Relaxed structures: I41/a BaMoO4(101) on I4/mmm Bi2O2Se(112)

2 cells of BaMoO4(101) on 2 of Bi2O2Se(112), with [010] along [1-10]; the film is strained by −1.7% and −2.9% in the plane and +2.7% along its normal. The learned potential PET-MAD placed the film on the substrate, for up to three pairs of terminations. DFT then relaxed up to 6 Å on each side of the interface, with the rest of the substrate held and the rest of the film rigid, and the same atoms of each slab alone.

The interface (16 Ba, 36 Bi, 16 Mo, 100 O and 18 Se atoms), relaxed in r2SCAN+rVV10:
186
Lattice="5.4935 0 0 0 13.4016 0 0 0 56" pbc="T T F"
Bi 2.745 0.804 6.896
Bi 2.745 7.505 6.896
O 1.435 5.794 7.234
O 4.054 5.794 7.233
O 1.435 12.495 7.234
O 4.054 12.495 7.233
Se 5.486 2.231 7.256
Se 5.486 8.931 7.256
Bi 2.744 4.15 7.868
Bi 2.744 10.851 7.868
Bi 5.492 6.309 8.819
Bi 5.492 13.009 8.819
Se 2.746 1.183 9.621
O 1.396 4.517 9.638
O 4.093 4.517 9.636
Se 2.746 7.884 9.621
O 1.396 11.218 9.638
O 4.093 11.218 9.636
Bi 0.001 2.854 10.322
Bi 0.001 9.555 10.322
Bi 2.747 5.119 11.417
Bi 2.747 11.819 11.417
Se 0 0.055 12.153
O 1.373 3.405 12.153
O 4.12 3.405 12.153
Se 0 6.756 12.153
O 1.373 10.106 12.153
O 4.12 10.106 12.153
Bi 2.747 1.692 12.889
Bi 2.747 8.393 12.889
Bi 0 3.993 13.923
Bi 0 10.693 13.923
O 1.373 2.279 14.659
O 4.12 2.279 14.659
Se 2.747 5.63 14.659
O 1.373 8.98 14.659
O 4.12 8.98 14.659
Se 2.747 12.33 14.659
Bi 0 0.566 15.394
Bi 0 7.267 15.394
Bi 2.747 2.867 16.428
Bi 2.747 9.568 16.428
O 1.373 1.153 17.164
O 4.12 1.153 17.164
Se 0 4.504 17.164
O 1.373 7.854 17.164
O 4.12 7.854 17.164
Se 0 11.204 17.164
Bi 2.747 6.141 17.9
Bi 2.747 12.842 17.9
Bi 0 1.741 18.934
Bi 0 8.441 18.934
O 1.373 0.027 19.669
O 4.12 0.027 19.669
Se 2.747 3.378 19.669
O 1.373 6.728 19.669
O 4.12 6.728 19.669
Se 2.747 10.079 19.669
Bi 0 5.015 20.405
Bi 0 11.716 20.405
Bi 2.747 0.615 21.439
Bi 2.747 7.316 21.439
Se 0 2.252 22.175
O 1.373 5.602 22.175
O 4.12 5.602 22.175
Se 0 8.953 22.175
O 1.373 12.303 22.175
O 4.12 12.303 22.175
Bi 2.708 3.903 22.876
Bi 2.816 10.618 22.911
Bi 5.455 6.256 23.921
Bi 0.072 12.903 24.001
Se 2.782 1.127 24.626
O 1.307 4.542 24.643
O 4.015 4.566 24.67
O 1.481 11.201 24.736
O 4.186 11.161 24.707
Se 2.687 7.836 24.788
Bi 5.41 2.861 25.583
Bi 0.255 9.428 25.654
Bi 2.657 5.149 26.289
Bi 2.925 11.71 26.401
Se 0.103 0.103 27.023
O 1.386 3.34 27.146
O 3.993 3.386 27.159
Se 5.313 6.723 27.177
O 1.661 10.023 27.244
Bi 2.639 1.633 27.435
O 4.333 10.164 27.368
Bi 3.168 8.533 28.103
Ba 0.343 11.188 29.429
Ba 3.454 4.468 29.634
O 3.788 12.924 29.596
O 1.926 6.704 29.802
O 2.566 2.017 29.935
O 5.208 8.631 29.964
O 2.56 9.66 30.296
O 5.337 2.953 30.607
Mo 2.956 0.488 30.789
Mo 0.59 7.314 30.782
O 4.913 6.029 31.117
O 1.46 12.983 31.05
O 4.455 11.145 31.816
O 1.901 4.491 31.879
Mo 3.208 9.924 31.965
Mo 0.568 3.339 32.141
O 3.849 0.717 32.307
O 1.3 7.793 32.339
O 3.998 8.569 32.791
O 1.252 1.889 32.905
O 1.951 10.572 33.022
O 4.789 3.934 33.233
Ba 3.28 6.113 33.417
Ba 0.439 12.793 33.429
Ba 3.265 2.192 34.706
Ba 0.518 8.893 34.706
O 1.818 4.418 34.973
O 4.565 11.119 34.973
O 5.289 6.378 35.246
O 2.542 13.079 35.246
O 5.316 0.727 35.714
O 2.569 7.428 35.714
Mo 0.537 4.995 36.054
Mo 3.284 11.696 36.054
O 4.726 3.825 36.282
O 1.98 10.525 36.282
O 1.823 2.258 37.08
O 4.57 8.958 37.08
Mo 0.513 1.094 37.31
Mo 3.259 7.795 37.31
O 1.224 5.361 37.652
O 3.97 12.061 37.652
O 3.992 6.409 38.122
O 1.245 13.11 38.122
O 4.731 1.675 38.395
O 1.984 8.376 38.395
Ba 3.277 3.895 38.653
Ba 0.53 10.596 38.653
Ba 0.518 6.697 39.953
Ba 3.265 13.398 39.953
O 1.818 2.223 40.22
O 4.565 8.924 40.22
O 5.289 4.183 40.493
O 2.542 10.884 40.493
O 2.569 5.232 40.961
O 5.316 11.933 40.961
Mo 0.537 2.8 41.301
Mo 3.284 9.501 41.301
O 4.726 1.629 41.53
O 1.98 8.33 41.53
O 1.823 0.062 42.328
O 4.57 6.763 42.328
Mo 3.259 5.599 42.557
Mo 0.513 12.3 42.557
O 1.224 3.165 42.899
O 3.97 9.866 42.899
O 3.992 4.214 43.369
O 1.245 10.915 43.369
O 1.984 6.18 43.642
O 4.731 12.881 43.642
Ba 3.277 1.7 43.9
Ba 0.53 8.401 43.9
Ba 0.549 4.458 45.196
Ba 3.296 11.159 45.196
O 4.585 6.688 45.454
O 1.838 13.389 45.454
O 5.308 1.978 45.777
O 2.561 8.678 45.777
O 2.56 3.004 46.334
O 5.307 9.704 46.334
Mo 0.563 0.565 46.541
Mo 3.31 7.266 46.541
O 2.026 6.05 46.746
O 4.773 12.751 46.746
O 4.721 4.484 47.603
O 1.974 11.185 47.603
Mo 3.366 3.352 47.884
Mo 0.619 10.052 47.884
O 1.251 0.826 48.133
O 3.997 7.527 48.133
O 4.014 1.895 48.617
O 1.267 8.596 48.617
O 2.287 4.109 49.047
Ba 0.654 6.152 48.954
O 5.034 10.81 49.047
Ba 3.401 12.852 48.954

The strained slab of I41/a BaMoO4(101) alone (16 Ba, 16 Mo and 64 O atoms), relaxed in r2SCAN+rVV10:
96
Lattice="5.4935 0 0 0 13.4016 0 0 0 33.6" pbc="T T F"
O 1.533 6.508 7.056
O 4.279 13.208 7.056
Ba 3.188 4.483 7.18
Ba 0.441 11.184 7.18
O 2.572 2.037 7.496
O 5.318 8.738 7.496
O 5.337 3.108 7.976
O 2.59 9.809 7.976
Mo 3.216 0.577 8.231
Mo 0.47 7.278 8.231
O 4.604 6.155 8.521
O 1.856 12.857 8.521
O 1.81 4.588 9.371
O 4.557 11.288 9.371
Mo 0.523 3.373 9.571
Mo 3.269 10.074 9.571
O 4.026 0.928 9.778
O 1.279 7.63 9.778
O 1.272 1.958 10.334
O 4.018 8.659 10.334
O 4.738 3.955 10.653
O 1.992 10.656 10.653
Ba 3.284 6.181 10.921
Ba 0.537 12.882 10.921
Ba 3.301 2.237 12.202
Ba 0.554 8.938 12.202
O 1.854 4.463 12.469
O 4.601 11.164 12.469
O 5.325 6.423 12.742
O 2.578 13.124 12.742
O 5.351 0.772 13.21
O 2.604 7.473 13.21
Mo 0.573 5.04 13.55
Mo 3.32 11.741 13.55
O 4.762 3.87 13.779
O 2.015 10.57 13.779
O 1.859 2.303 14.576
O 4.606 9.003 14.576
Mo 0.548 1.139 14.806
Mo 3.295 7.84 14.806
O 1.259 5.406 15.149
O 4.006 12.107 15.149
O 4.028 6.454 15.618
O 1.281 13.155 15.618
O 4.767 1.72 15.891
O 2.02 8.421 15.891
Ba 3.313 3.94 16.149
Ba 0.566 10.641 16.149
Ba 3.301 0.042 17.449
Ba 0.554 6.742 17.449
O 1.854 2.268 17.716
O 4.601 8.969 17.716
O 5.325 4.228 17.989
O 2.578 10.929 17.989
O 2.604 5.277 18.457
O 5.351 11.978 18.457
Mo 0.573 2.845 18.797
Mo 3.32 9.546 18.797
O 4.762 1.674 19.026
O 2.015 8.375 19.026
O 1.859 0.107 19.824
O 4.606 6.808 19.824
Mo 3.295 5.644 20.053
Mo 0.548 12.345 20.053
O 1.259 3.21 20.396
O 4.006 9.911 20.396
O 4.028 4.259 20.865
O 1.281 10.96 20.865
O 2.02 6.225 21.138
O 4.767 12.926 21.138
Ba 3.313 1.745 21.396
Ba 0.566 8.446 21.396
Ba 0.585 4.503 22.692
Ba 3.332 11.204 22.692
O 1.873 0.033 22.95
O 4.62 6.733 22.95
O 5.343 2.022 23.273
O 2.596 8.723 23.273
O 2.596 3.049 23.83
O 5.343 9.749 23.83
Mo 0.599 0.61 24.038
Mo 3.346 7.311 24.038
O 2.062 6.095 24.242
O 4.809 12.796 24.242
O 4.757 4.529 25.099
O 2.01 11.23 25.099
Mo 3.402 3.397 25.38
Mo 0.655 10.097 25.38
O 1.286 0.871 25.629
O 4.033 7.572 25.629
O 4.05 1.94 26.114
O 1.303 8.641 26.114
O 2.323 4.154 26.544
Ba 0.69 6.197 26.45
O 5.069 10.855 26.544
Ba 3.436 12.898 26.45
